Relaxed structures: Ti6C3N2

In Ti6C3N2, a fraction x of the C atoms was replaced by Si. Every composition used one cell of 11 atoms with 3 of these sites, and the atoms and the lattice relaxed.

Ti6SiC2N2 (C2/m), relaxed in PBEsol (VASP):
{"group": "C2/m", "cell": {"a": 5.304, "b": 9.607, "c": 5.334, "beta": 110.01}, "sites": [["C", "4g", 0, 0.3367, 0], ["N", "4h", 0, 0.1642, 0.5], ["Si", "2a", 0, 0, 0], ["Ti", "4i", 0.2352, 0.5, 0.2661], ["Ti", "8j", 0.2462, 0.1935, 0.254]]}

Ti6Si2CN2 (C2), unstable to distortion according to a learned potential, relaxed in PBEsol (VASP):
{"group": "C2", "cell": {"a": 5.429, "b": 9.876, "c": 5.543, "beta": 108.98}, "sites": [["C", "2a", 0, 0.6631, 0], ["N", "2b", 0, 0.1683, 0.5], ["N", "2b", 0, 0.83, 0.5], ["Si", "2a", 0, 0.3528, 0], ["Si", "2a", 0, 0.9947, 0], ["Ti", "4c", 0.226, 0.8002, 0.2658], ["Ti", "4c", 0.2313, 0.0138, 0.7053], ["Ti", "4c", 0.2441, 0.6815, 0.7351]]}

Ti6Si3N2 (C2/m), relaxed in PBEsol (VASP):
{"group": "C2/m", "cell": {"a": 5.119, "b": 9.215, "c": 6.503, "beta": 104.84}, "sites": [["N", "4h", 0, 0.1687, 0.5], ["Si", "2a", 0, 0, 0], ["Si", "4g", 0, 0.3661, 0], ["Ti", "4i", 0.2126, 0, 0.6685], ["Ti", "8j", 0.2456, 0.3181, 0.6931]]}
